Relaxed surfaces of Ta3Ru5 (Pbam)

Miller indices refer to the conventional cell with roughly a = 5.4 Å, b = 10.7 Å, c = 4.2 Å. A slab's termination, or an adsorbate's site, needn't be the most stable one. Unless it was free, the lattice is the bulk crystal's, which may come from another functional.

A (201) slab (40 Ru and 24 Ta atoms), relaxed in RPBE:
64
Lattice="10.2527 0 0 0 10.6051 0 0 0 22.9937" pbc="T T F"
Ru 7.582 7.82 7.673
Ru 2.456 8.088 7.673
Ru 0.167 6.374 7.789
Ta 5.198 6.828 7.765
Ta 0.072 9.079 7.765
Ru 5.293 9.533 7.789
Ta 2.924 0.02 7.972
Ta 8.05 5.283 7.972
Ru 8.044 0.008 8.184
Ru 2.918 5.295 8.184
Ru 0.522 1.106 8.364
Ru 5.649 4.197 8.364
Ta 5.786 1.504 8.521
Ru 3.21 2.574 8.544
Ru 8.336 2.729 8.544
Ta 0.66 3.799 8.521
Ta 1.558 6.817 9.89
Ru 4.094 7.888 9.851
Ru 9.22 8.019 9.851
Ta 6.685 9.09 9.89
Ru 6.749 6.416 9.999
Ru 1.623 9.491 9.999
Ru 4.318 0.028 10.272
Ta 9.502 0.072 10.338
Ta 4.376 5.231 10.338
Ru 9.445 5.274 10.272
Ru 7.09 1.161 10.73
Ta 2.075 1.517 10.707
Ta 7.201 3.786 10.707
Ru 1.963 4.141 10.73
Ru 9.776 2.602 10.842
Ru 4.65 2.701 10.842
Ru 0.45 7.904 12.152
Ru 5.576 8.004 12.152
Ru 3.137 6.464 12.263
Ta 8.152 6.819 12.286
Ta 3.025 9.088 12.286
Ru 8.263 9.444 12.263
Ru 5.908 5.331 12.722
Ta 0.724 5.374 12.656
Ta 5.851 10.534 12.656
Ru 0.781 10.577 12.722
Ru 3.477 1.114 12.995
Ru 8.604 4.189 12.995
Ta 8.668 1.515 13.104
Ru 6.132 2.586 13.143
Ru 1.006 2.717 13.143
Ta 3.542 3.788 13.104
Ru 7.016 7.877 14.45
Ru 1.89 8.031 14.45
Ta 4.44 6.806 14.472
Ta 9.566 9.102 14.472
Ru 9.704 6.408 14.63
Ru 4.578 9.499 14.63
Ru 2.182 5.31 14.809
Ru 7.308 10.597 14.809
Ta 7.303 5.322 15.022
Ta 2.176 10.586 15.022
Ru 10.059 1.072 15.205
Ta 5.028 1.526 15.229
Ta 10.155 3.777 15.229
Ru 4.933 4.231 15.205
Ru 2.644 2.517 15.321
Ru 7.771 2.785 15.321

A (201) slab with H added as an adsorbate (1 H, 40 Ru and 24 Ta atoms), relaxed in RPBE with the first 32 atoms held:
65
Lattice="10.2527 0 0 0 10.6051 0 0 0 22.9937" pbc="T T F"
Ru 7.582 7.82 6.423
Ru 2.456 8.088 6.423
Ru 0.167 6.374 6.539
Ta 5.198 6.828 6.515
Ta 0.072 9.079 6.515
Ru 5.293 9.533 6.539
Ta 2.924 0.02 6.722
Ta 8.05 5.283 6.722
Ru 8.044 0.008 6.934
Ru 2.918 5.295 6.934
Ru 0.522 1.106 7.114
Ru 5.649 4.197 7.114
Ta 5.786 1.504 7.271
Ru 3.21 2.574 7.294
Ru 8.336 2.729 7.294
Ta 0.66 3.799 7.271
Ta 1.558 6.817 8.64
Ru 4.094 7.888 8.601
Ru 9.22 8.019 8.601
Ta 6.685 9.09 8.64
Ru 6.749 6.416 8.749
Ru 1.623 9.491 8.749
Ru 4.318 0.028 9.022
Ru 9.445 5.274 9.022
Ta 9.502 0.072 9.088
Ta 4.376 5.231 9.088
Ru 7.09 1.161 9.48
Ta 2.075 1.517 9.457
Ta 7.201 3.786 9.457
Ru 1.963 4.141 9.48
Ru 9.776 2.602 9.592
Ru 4.65 2.701 9.592
Ru 0.446 7.892 10.893
Ru 5.581 8.005 10.901
Ru 3.141 6.47 11.027
Ta 8.158 6.807 11.037
Ta 3.032 9.091 11.029
Ru 8.262 9.44 11.013
Ta 0.74 5.371 11.422
Ta 5.85 10.532 11.403
Ru 5.913 5.332 11.476
Ru 0.792 10.551 11.487
Ru 8.607 4.182 11.741
Ru 3.472 1.12 11.759
Ta 8.664 1.512 11.851
Ru 6.128 2.588 11.895
Ru 0.997 2.686 11.87
Ta 3.534 3.793 11.86
Ta 4.463 6.818 13.229
Ru 7.025 7.878 13.2
Ru 1.884 8.046 13.186
Ta 9.568 9.102 13.221
Ru 9.715 6.408 13.378
Ru 4.573 9.518 13.389
Ru 2.259 5.343 13.6
Ru 7.301 10.597 13.558
Ta 7.329 5.312 13.775
Ta 2.178 10.582 13.784
Ru 10.057 1.071 13.949
Ru 4.96 4.23 13.95
Ta 5.032 1.526 13.979
Ta 10.192 3.768 13.97
Ru 2.628 2.562 14.061
Ru 7.784 2.782 14.067
H 1.811 4.07 14.963

A (201) slab with H added as an adsorbate (1 H, 40 Ru and 24 Ta atoms), relaxed in RPBE with the first 32 atoms held:
65
Lattice="10.2527 0 0 0 10.6051 0 0 0 22.9937" pbc="T T F"
Ru 7.582 7.82 6.423
Ru 2.456 8.088 6.423
Ru 0.167 6.374 6.539
Ta 5.198 6.828 6.515
Ta 0.072 9.079 6.515
Ru 5.293 9.533 6.539
Ta 2.924 0.02 6.722
Ta 8.05 5.283 6.722
Ru 8.044 0.008 6.934
Ru 2.918 5.295 6.934
Ru 0.522 1.106 7.114
Ru 5.649 4.197 7.114
Ta 5.786 1.504 7.271
Ru 3.21 2.574 7.294
Ru 8.336 2.729 7.294
Ta 0.66 3.799 7.271
Ta 1.558 6.817 8.64
Ru 4.094 7.888 8.601
Ru 9.22 8.019 8.601
Ta 6.685 9.09 8.64
Ru 6.749 6.416 8.749
Ru 1.623 9.491 8.749
Ru 4.318 0.028 9.022
Ru 9.445 5.274 9.022
Ta 9.502 0.072 9.088
Ta 4.376 5.231 9.088
Ru 7.09 1.161 9.48
Ta 2.075 1.517 9.457
Ta 7.201 3.786 9.457
Ru 1.963 4.141 9.48
Ru 9.776 2.602 9.592
Ru 4.65 2.701 9.592
Ru 0.449 7.91 10.903
Ru 5.575 8.01 10.898
Ru 3.138 6.464 11.005
Ta 8.151 6.815 11.031
Ta 3.023 9.088 11.039
Ru 8.266 9.445 11.023
Ta 0.731 5.386 11.408
Ta 5.85 10.535 11.407
Ru 5.912 5.331 11.473
Ru 0.783 10.584 11.473
Ru 3.479 1.116 11.743
Ru 8.607 4.194 11.744
Ta 3.54 3.791 11.85
Ta 8.667 1.516 11.855
Ru 6.129 2.591 11.893
Ru 1.003 2.725 11.894
Ta 4.439 6.808 13.206
Ru 7.009 7.87 13.189
Ru 1.919 8.033 13.227
Ta 9.561 9.132 13.244
Ru 9.664 6.397 13.396
Ru 4.576 9.505 13.381
Ru 2.172 5.299 13.556
Ru 7.315 10.59 13.563
Ta 7.291 5.31 13.782
Ta 2.183 10.601 13.774
Ru 10.062 1.083 13.958
Ta 5.029 1.523 13.982
Ta 10.138 3.795 13.979
Ru 4.928 4.224 13.954
Ru 2.643 2.512 14.068
Ru 7.759 2.777 14.07
H 0.285 7.659 14.344

A (201) slab with H added as an adsorbate (1 H, 40 Ru and 24 Ta atoms), relaxed in RPBE with the first 32 atoms held:
65
Lattice="10.2527 0 0 0 10.6051 0 0 0 22.9937" pbc="T T F"
Ru 7.582 7.82 6.423
Ru 2.456 8.088 6.423
Ru 0.167 6.374 6.539
Ta 5.198 6.828 6.515
Ta 0.072 9.079 6.515
Ru 5.293 9.533 6.539
Ta 2.924 0.02 6.722
Ta 8.05 5.283 6.722
Ru 8.044 0.008 6.934
Ru 2.918 5.295 6.934
Ru 0.522 1.106 7.114
Ru 5.649 4.197 7.114
Ta 5.786 1.504 7.271
Ru 3.21 2.574 7.294
Ru 8.336 2.729 7.294
Ta 0.66 3.799 7.271
Ta 1.558 6.817 8.64
Ru 4.094 7.888 8.601
Ru 9.22 8.019 8.601
Ta 6.685 9.09 8.64
Ru 6.749 6.416 8.749
Ru 1.623 9.491 8.749
Ru 4.318 0.028 9.022
Ru 9.445 5.274 9.022
Ta 9.502 0.072 9.088
Ta 4.376 5.231 9.088
Ru 7.09 1.161 9.48
Ta 2.075 1.517 9.457
Ta 7.201 3.786 9.457
Ru 1.963 4.141 9.48
Ru 9.776 2.602 9.592
Ru 4.65 2.701 9.592
Ru 0.446 7.897 10.897
Ru 5.578 8 10.902
Ru 3.136 6.464 11.026
Ta 8.155 6.813 11.037
Ta 3.027 9.088 11.032
Ru 8.261 9.442 11.012
Ta 0.726 5.372 11.41
Ta 5.847 10.529 11.4
Ru 5.914 5.332 11.487
Ru 0.787 10.564 11.479
Ru 8.606 4.188 11.744
Ru 3.471 1.117 11.754
Ta 3.534 3.788 11.848
Ta 8.667 1.515 11.851
Ru 6.134 2.581 11.893
Ru 0.999 2.705 11.882
Ta 4.459 6.824 13.224
Ru 7.026 7.882 13.199
Ru 1.886 8.042 13.19
Ta 9.569 9.101 13.217
Ru 9.723 6.408 13.378
Ru 4.571 9.511 13.386
Ru 2.251 5.342 13.622
Ru 7.303 10.6 13.554
Ta 7.311 5.321 13.778
Ta 2.172 10.592 13.776
Ru 10.062 1.082 13.949
Ta 5.039 1.523 13.969
Ta 10.176 3.778 13.972
Ru 4.916 4.217 13.966
Ru 2.625 2.568 14.065
Ru 7.775 2.792 14.068
H 3.223 4.229 14.889

A (041) slab (40 Ru and 24 Ta atoms), relaxed in RPBE:
64
Lattice="5.4732 0 0 0 20.3253 0 0 0 21.998" pbc="T T F"
Ru 4.567 7.97 7.538
Ru 3.643 18.133 7.538
Ta 3.584 2.802 7.648
Ta 5.405 5.486 7.556
Ta 4.626 12.965 7.648
Ta 2.805 15.648 7.556
Ru 5.042 0.323 7.666
Ru 2.267 0.427 7.739
Ru 2.686 5.459 7.742
Ru 3.168 10.486 7.666
Ru 0.47 10.59 7.739
Ru 0.05 15.621 7.742
Ru 0.886 3.005 7.765
Ta 1.854 8.142 7.815
Ru 1.851 13.168 7.765
Ta 0.883 18.305 7.815
Ta 4.574 9.408 9.622
Ta 3.636 19.571 9.622
Ru 4.511 4.279 9.715
Ru 0.595 6.791 9.686
Ru 3.698 14.442 9.715
Ru 2.141 16.953 9.686
Ta 0.013 1.798 9.844
Ta 2.724 11.96 9.844
Ru 3.331 6.991 9.945
Ru 4.879 17.154 9.945
Ru 2.687 1.877 9.957
Ta 1.857 4.463 9.988
Ru 1.742 9.5 10.038
Ru 0.049 12.04 9.957
Ta 0.88 14.626 9.988
Ru 0.995 19.663 10.038
Ru 4.478 0.636 11.961
Ta 4.593 5.673 12.01
Ru 5.424 8.258 12.041
Ru 3.732 10.798 11.961
Ta 3.616 15.835 12.01
Ru 2.786 18.421 12.041
Ru 0.594 3.145 12.053
Ru 2.142 13.307 12.053
Ta 2.749 8.338 12.154
Ta 5.461 18.5 12.154
Ru 3.332 3.345 12.312
Ru 1.775 5.856 12.283
Ru 4.878 13.508 12.312
Ru 0.962 16.019 12.283
Ta 1.838 0.728 12.376
Ta 0.899 10.89 12.376
Ta 4.59 1.993 14.183
Ru 3.622 7.13 14.233
Ta 3.619 12.156 14.183
Ru 4.587 17.293 14.233
Ru 5.423 4.677 14.256
Ta 0.848 7.334 14.35
Ru 5.003 9.708 14.259
Ru 2.306 9.812 14.332
Ru 2.787 14.839 14.256
Ta 1.889 17.496 14.35
Ru 3.207 19.871 14.259
Ru 0.431 19.975 14.332
Ta 2.668 4.65 14.442
Ta 0.069 14.813 14.442
Ru 1.83 2.166 14.46
Ru 0.906 12.328 14.46

A (041) slab with H added as an adsorbate (1 H, 80 Ru and 48 Ta atoms), relaxed in RPBE with the first 64 atoms held:
129
Lattice="10.9464 0 0 0 20.3253 0 0 0 21.998" pbc="T T F"
Ta 5.405 5.486 6.306
Ta 10.878 5.486 6.306
Ru 4.567 7.97 6.288
Ru 10.04 7.97 6.288
Ta 2.805 15.648 6.306
Ta 8.278 15.648 6.306
Ru 3.643 18.133 6.288
Ru 9.116 18.133 6.288
Ru 5.042 0.323 6.416
Ru 10.515 0.323 6.416
Ta 3.584 2.802 6.398
Ta 9.057 2.802 6.398
Ru 3.168 10.486 6.416
Ru 8.641 10.486 6.416
Ta 4.626 12.965 6.398
Ta 10.099 12.965 6.398
Ru 2.267 0.427 6.489
Ru 7.74 0.427 6.489
Ru 0.886 3.005 6.515
Ru 6.359 3.005 6.515
Ru 2.686 5.459 6.492
Ru 8.16 5.459 6.492
Ru 0.47 10.59 6.489
Ru 5.943 10.59 6.489
Ru 1.851 13.168 6.515
Ru 7.324 13.168 6.515
Ru 0.05 15.621 6.492
Ru 5.523 15.621 6.492
Ta 1.854 8.142 6.565
Ta 7.327 8.142 6.565
Ta 0.883 18.305 6.565
Ta 6.356 18.305 6.565
Ru 0.595 6.791 8.436
Ru 6.068 6.791 8.436
Ta 4.574 9.408 8.372
Ta 10.047 9.408 8.372
Ru 2.141 16.953 8.436
Ru 7.615 16.953 8.436
Ta 3.636 19.571 8.372
Ta 9.109 19.571 8.372
Ru 4.511 4.279 8.465
Ru 9.985 4.279 8.465
Ru 3.698 14.442 8.465
Ru 9.172 14.442 8.465
Ta 0.013 1.798 8.594
Ta 5.486 1.798 8.594
Ta 2.724 11.96 8.594
Ta 8.197 11.96 8.594
Ru 2.687 1.877 8.707
Ru 8.16 1.877 8.707
Ta 1.857 4.463 8.738
Ta 7.33 4.463 8.738
Ru 3.331 6.991 8.695
Ru 8.804 6.991 8.695
Ru 0.049 12.04 8.707
Ru 5.523 12.04 8.707
Ta 0.88 14.626 8.738
Ta 6.353 14.626 8.738
Ru 4.879 17.154 8.695
Ru 10.352 17.154 8.695
Ru 1.742 9.5 8.788
Ru 7.215 9.5 8.788
Ru 0.995 19.663 8.788
Ru 6.468 19.663 8.788
Ru 4.469 0.63 10.711
Ru 9.956 0.638 10.715
Ru 3.73 10.798 10.71
Ru 9.204 10.799 10.709
Ru 0.594 3.148 10.8
Ru 6.066 3.145 10.801
Ta 4.595 5.674 10.758
Ta 10.069 5.673 10.76
Ru 5.428 8.257 10.793
Ru 10.901 8.257 10.793
Ru 2.145 13.305 10.801
Ru 7.617 13.306 10.802
Ta 3.618 15.834 10.759
Ta 9.092 15.836 10.76
Ru 2.78 18.416 10.801
Ru 8.258 18.42 10.79
Ta 2.748 8.338 10.902
Ta 8.223 8.339 10.904
Ta 5.463 18.501 10.903
Ta 10.934 18.501 10.907
Ru 1.777 5.857 11.032
Ru 7.25 5.856 11.032
Ru 0.964 16.015 11.027
Ru 6.435 16.015 11.031
Ta 1.836 0.724 11.133
Ta 7.311 0.728 11.127
Ru 3.33 3.349 11.061
Ru 8.804 3.346 11.062
Ta 0.898 10.893 11.127
Ta 6.372 10.891 11.125
Ru 4.878 13.505 11.063
Ru 10.353 13.507 11.061
Ta 4.599 2.003 12.93
Ta 10.057 2 12.937
Ta 3.619 12.153 12.932
Ta 9.092 12.154 12.932
Ru 5.425 4.684 13.007
Ru 10.902 4.684 13.006
Ru 3.627 7.139 12.982
Ru 9.099 7.133 12.981
Ru 5.002 9.71 13.007
Ru 10.476 9.71 13.008
Ru 2.785 14.847 13.003
Ru 8.261 14.838 13.005
Ru 4.594 17.282 12.975
Ru 10.048 17.289 12.969
Ru 3.198 19.905 13.038
Ru 8.674 19.867 13.004
Ta 0.85 7.337 13.102
Ta 6.325 7.336 13.102
Ru 2.306 9.812 13.079
Ru 7.78 9.81 13.079
Ta 1.888 17.497 13.094
Ta 7.356 17.493 13.102
Ru 0.412 20 13.105
Ru 5.904 19.971 13.076
Ru 1.825 2.186 13.203
Ru 7.302 2.166 13.211
Ta 2.673 4.656 13.193
Ta 8.143 4.65 13.191
Ru 0.907 12.328 13.211
Ru 6.381 12.322 13.21
Ta 0.071 14.808 13.19
Ta 5.545 14.806 13.191
H 1.877 19.35 14.179

A (041) slab with H added as an adsorbate (1 H, 80 Ru and 48 Ta atoms), relaxed in RPBE with the first 64 atoms held:
129
Lattice="10.9464 0 0 0 20.3253 0 0 0 21.998" pbc="T T F"
Ta 5.405 5.486 6.306
Ta 10.878 5.486 6.306
Ru 4.567 7.97 6.288
Ru 10.04 7.97 6.288
Ta 2.805 15.648 6.306
Ta 8.278 15.648 6.306
Ru 3.643 18.133 6.288
Ru 9.116 18.133 6.288
Ru 5.042 0.323 6.416
Ru 10.515 0.323 6.416
Ta 3.584 2.802 6.398
Ta 9.057 2.802 6.398
Ru 3.168 10.486 6.416
Ru 8.641 10.486 6.416
Ta 4.626 12.965 6.398
Ta 10.099 12.965 6.398
Ru 2.267 0.427 6.489
Ru 7.74 0.427 6.489
Ru 0.886 3.005 6.515
Ru 6.359 3.005 6.515
Ru 2.686 5.459 6.492
Ru 8.16 5.459 6.492
Ru 0.47 10.59 6.489
Ru 5.943 10.59 6.489
Ru 1.851 13.168 6.515
Ru 7.324 13.168 6.515
Ru 0.05 15.621 6.492
Ru 5.523 15.621 6.492
Ta 1.854 8.142 6.565
Ta 7.327 8.142 6.565
Ta 0.883 18.305 6.565
Ta 6.356 18.305 6.565
Ru 0.595 6.791 8.436
Ru 6.068 6.791 8.436
Ta 4.574 9.408 8.372
Ta 10.047 9.408 8.372
Ru 2.141 16.953 8.436
Ru 7.615 16.953 8.436
Ta 3.636 19.571 8.372
Ta 9.109 19.571 8.372
Ru 4.511 4.279 8.465
Ru 9.985 4.279 8.465
Ru 3.698 14.442 8.465
Ru 9.172 14.442 8.465
Ta 0.013 1.798 8.594
Ta 5.486 1.798 8.594
Ta 2.724 11.96 8.594
Ta 8.197 11.96 8.594
Ru 2.687 1.877 8.707
Ru 8.16 1.877 8.707
Ta 1.857 4.463 8.738
Ta 7.33 4.463 8.738
Ru 3.331 6.991 8.695
Ru 8.804 6.991 8.695
Ru 0.049 12.04 8.707
Ru 5.523 12.04 8.707
Ta 0.88 14.626 8.738
Ta 6.353 14.626 8.738
Ru 4.879 17.154 8.695
Ru 10.352 17.154 8.695
Ru 1.742 9.5 8.788
Ru 7.215 9.5 8.788
Ru 0.995 19.663 8.788
Ru 6.468 19.663 8.788
Ru 4.479 0.633 10.71
Ru 9.95 0.632 10.708
Ta 10.062 5.683 10.746
Ru 3.73 10.797 10.71
Ru 9.204 10.799 10.712
Ru 0.611 3.14 10.787
Ru 6.081 3.143 10.802
Ta 4.599 5.678 10.753
Ru 5.433 8.257 10.794
Ru 10.903 8.253 10.793
Ru 2.142 13.305 10.801
Ru 7.615 13.306 10.802
Ta 3.614 15.834 10.759
Ta 9.087 15.834 10.76
Ru 2.783 18.417 10.792
Ru 8.255 18.418 10.793
Ta 2.752 8.336 10.902
Ta 8.224 8.337 10.908
Ta 5.46 18.499 10.905
Ta 10.933 18.5 10.904
Ru 7.248 5.85 11.035
Ru 1.769 5.855 11.039
Ru 0.96 16.017 11.032
Ru 6.432 16.016 11.033
Ta 1.84 0.73 11.129
Ta 7.313 0.725 11.125
Ru 3.345 3.344 11.061
Ru 8.824 3.356 11.075
Ta 0.899 10.886 11.132
Ta 6.372 10.891 11.124
Ru 4.877 13.505 11.065
Ru 10.351 13.506 11.062
Ta 4.583 1.984 12.938
Ta 10.053 1.976 12.945
Ta 3.615 12.157 12.931
Ta 9.086 12.157 12.933
Ru 10.821 4.626 13.002
Ru 5.406 4.674 12.998
Ru 3.636 7.131 12.978
Ru 9.081 7.133 12.977
Ru 5.001 9.713 13.008
Ru 10.472 9.698 13.011
Ru 2.786 14.839 13.006
Ru 8.259 14.838 13.006
Ru 4.585 17.292 12.983
Ru 10.055 17.29 12.98
Ru 3.206 19.866 13.009
Ru 8.676 19.863 13.011
Ta 6.321 7.329 13.102
Ta 0.852 7.365 13.108
Ru 2.304 9.791 13.083
Ru 7.776 9.818 13.081
Ta 1.886 17.494 13.101
Ta 7.358 17.494 13.103
Ru 0.431 19.958 13.08
Ru 5.901 19.97 13.083
Ru 1.823 2.152 13.216
Ru 7.293 2.167 13.201
Ta 2.682 4.638 13.178
Ta 8.146 4.64 13.217
Ru 0.904 12.319 13.214
Ru 6.376 12.327 13.21
Ta 0.068 14.807 13.19
Ta 5.54 14.809 13.194
H 0.865 5.496 14.198

A (041) slab with H added as an adsorbate (1 H, 80 Ru and 48 Ta atoms), relaxed in RPBE with the first 64 atoms held:
129
Lattice="10.9464 0 0 0 20.3253 0 0 0 21.998" pbc="T T F"
Ta 5.405 5.486 6.306
Ta 10.878 5.486 6.306
Ru 4.567 7.97 6.288
Ru 10.04 7.97 6.288
Ta 2.805 15.648 6.306
Ta 8.278 15.648 6.306
Ru 3.643 18.133 6.288
Ru 9.116 18.133 6.288
Ru 5.042 0.323 6.416
Ru 10.515 0.323 6.416
Ta 3.584 2.802 6.398
Ta 9.057 2.802 6.398
Ru 3.168 10.486 6.416
Ru 8.641 10.486 6.416
Ta 4.626 12.965 6.398
Ta 10.099 12.965 6.398
Ru 2.267 0.427 6.489
Ru 7.74 0.427 6.489
Ru 0.886 3.005 6.515
Ru 6.359 3.005 6.515
Ru 2.686 5.459 6.492
Ru 8.16 5.459 6.492
Ru 0.47 10.59 6.489
Ru 5.943 10.59 6.489
Ru 1.851 13.168 6.515
Ru 7.324 13.168 6.515
Ru 0.05 15.621 6.492
Ru 5.523 15.621 6.492
Ta 1.854 8.142 6.565
Ta 7.327 8.142 6.565
Ta 0.883 18.305 6.565
Ta 6.356 18.305 6.565
Ru 0.595 6.791 8.436
Ru 6.068 6.791 8.436
Ta 4.574 9.408 8.372
Ta 10.047 9.408 8.372
Ru 2.141 16.953 8.436
Ru 7.615 16.953 8.436
Ta 3.636 19.571 8.372
Ta 9.109 19.571 8.372
Ru 4.511 4.279 8.465
Ru 9.985 4.279 8.465
Ru 3.698 14.442 8.465
Ru 9.172 14.442 8.465
Ta 0.013 1.798 8.594
Ta 5.486 1.798 8.594
Ta 2.724 11.96 8.594
Ta 8.197 11.96 8.594
Ru 2.687 1.877 8.707
Ru 8.16 1.877 8.707
Ta 1.857 4.463 8.738
Ta 7.33 4.463 8.738
Ru 3.331 6.991 8.695
Ru 8.804 6.991 8.695
Ru 0.049 12.04 8.707
Ru 5.523 12.04 8.707
Ta 0.88 14.626 8.738
Ta 6.353 14.626 8.738
Ru 4.879 17.154 8.695
Ru 10.352 17.154 8.695
Ru 1.742 9.5 8.788
Ru 7.215 9.5 8.788
Ru 0.995 19.663 8.788
Ru 6.468 19.663 8.788
Ru 4.479 0.635 10.709
Ru 9.952 0.635 10.71
Ru 3.725 10.795 10.718
Ru 9.211 10.798 10.714
Ru 0.594 3.144 10.801
Ru 6.068 3.145 10.803
Ta 4.595 5.671 10.76
Ta 10.068 5.675 10.76
Ru 5.428 8.255 10.79
Ru 10.913 8.258 10.801
Ru 2.141 13.308 10.794
Ru 7.618 13.308 10.802
Ta 3.612 15.833 10.761
Ta 9.088 15.834 10.761
Ru 2.781 18.418 10.793
Ru 8.255 18.42 10.794
Ta 2.753 8.331 10.897
Ta 8.226 8.34 10.903
Ta 5.459 18.5 10.904
Ta 10.934 18.499 10.902
Ru 1.776 5.854 11.031
Ru 7.25 5.856 11.033
Ru 0.957 16.015 11.035
Ru 6.433 16.019 11.031
Ta 1.838 0.729 11.127
Ta 7.311 0.729 11.126
Ru 3.331 3.344 11.062
Ru 8.806 3.346 11.063
Ta 0.9 10.886 11.116
Ta 6.371 10.89 11.127
Ru 4.88 13.508 11.06
Ru 10.354 13.509 11.069
Ta 4.593 1.991 12.931
Ta 10.066 1.992 12.932
Ta 3.62 12.156 12.941
Ta 9.073 12.164 12.931
Ru 5.426 4.679 13.006
Ru 10.899 4.684 13.005
Ru 3.63 7.133 12.972
Ru 9.11 7.135 12.976
Ru 5.002 9.705 13.003
Ru 2.772 14.834 13.005
Ru 8.256 14.848 13.01
Ru 4.58 17.291 12.981
Ru 10.055 17.302 12.98
Ru 3.208 19.871 13.007
Ru 8.68 19.873 13.008
Ta 0.858 7.34 13.098
Ta 6.328 7.337 13.099
Ru 10.484 9.749 13.051
Ru 2.329 9.828 13.123
Ru 7.776 9.807 13.073
Ta 1.885 17.497 13.101
Ta 7.358 17.497 13.103
Ru 0.43 19.974 13.079
Ru 5.903 19.973 13.08
Ru 1.832 2.163 13.211
Ru 7.304 2.166 13.209
Ta 2.672 4.645 13.19
Ta 8.146 4.651 13.191
Ru 0.914 12.322 13.207
Ru 6.373 12.321 13.217
Ta 0.061 14.815 13.202
Ta 5.539 14.807 13.187
H 0.806 10.538 14.098
